Relaxed point defects in Ca2ScGaO5 (Ima2)

Each is one defect in a periodic cell, named by the atoms that it adds and removes. Nearby atoms may have rearranged, and its site needn't be the most stable one. Unless it was free, the lattice is the bulk crystal's, which may come from another functional.

One O vacancy (Ca20Ga10O49Sc10), relaxed in r2SCAN:
89
Lattice="-7.2417 2.8901 8.3612 7.2417 2.8901 8.3612 21.7251 8.6704 -2.7871" pbc="T T T"
O 19.621 8.135 -0.317
O 16.568 8.154 0.036
Ca 12.784 5.751 0.185
Ga 18.126 9.057 0.176
O 6.904 4.07 1.569
O 14.207 7.469 1.574
O 21.565 9.813 1.571
O 18.165 9.521 2.022
Ca 1.604 2.769 2.541
O 12.381 5.284 2.505
Ca 16.102 8.525 2.552
Ca 5.581 2.729 2.927
O 9.312 5.261 2.868
Ga 10.872 6.193 2.971
Ca 20.097 8.544 2.951
O 14.77 9.877 3.854
O 6.922 4.584 4.355
O 14.181 6.959 4.37
O 21.411 10.354 4.352
O 3.674 4.925 4.83
O 10.899 6.623 4.847
O 18.163 10.677 4.784
O 5.146 2.383 5.286
Ca 8.852 5.619 5.318
O 19.622 8.137 5.269
O 12.375 9.183 5.255
Ca 23.334 11.41 5.339
Sc 0.015 2.888 5.498
Sc 14.473 8.668 5.49
O 2.091 2.397 5.648
O 16.555 8.169 5.61
Ga -3.58 2.495 5.734
Ca 12.838 5.621 5.695
Ca 5.61 5.913 5.726
Ca 27.331 11.403 5.658
Ga 3.657 3.294 5.766
Ga 10.889 8.268 5.755
Ga 18.133 9.061 5.769
O 0.307 4.576 6.631
O 14.806 10.373 6.639
O 7.573 6.976 6.654
O 6.932 4.094 7.142
O 14.173 7.48 7.145
O 21.429 9.857 7.147
O 3.67 3.772 7.62
O 10.888 7.798 7.61
O 18.148 9.587 7.579
O 12.373 5.239 8.046
Ca -5.617 3.025 8.076
O 5.151 6.33 8.099
Ca 16.123 8.551 8.089
Ca 8.838 8.813 8.129
O 19.636 12.043 8.117
Sc -0.004 5.771 8.279
Sc 7.243 5.794 8.295
Sc 14.382 11.503 8.294
Sc 21.711 11.571 8.292
O 2.076 6.298 8.427
O 9.318 5.257 8.456
Ga 3.653 5.409 8.549
Ga 10.887 6.155 8.543
Ca 12.831 8.747 8.519
Ga 17.886 11.388 8.451
Ca -1.668 2.993 8.551
O 0.297 4.089 9.424
O 14.782 9.851 9.41
O 7.547 7.458 9.453
O 6.998 4.571 9.965
O 3.673 4.915 10.401
O 10.904 6.658 10.396
O 18.108 10.705 10.418
O 12.382 9.208 10.834
Ca 1.607 5.929 10.888
Sc 7.252 8.674 11.085
Sc 14.482 8.662 11.071
Ca 16.138 11.709 11.081
Ca 5.602 5.96 11.24
O 9.325 9.181 11.223
Ca 20.051 11.695 11.221
Ga 10.901 8.293 11.339
O 0.313 4.58 12.216
O 7.552 6.969 12.21
O 14.758 10.331 12.237
O 5.16 6.268 13.575
Ca 8.864 8.831 13.696
Sc 0 5.777 13.852
Sc 14.466 11.544 13.884
O 16.56 12.051 13.918
O 2.086 6.281 13.994
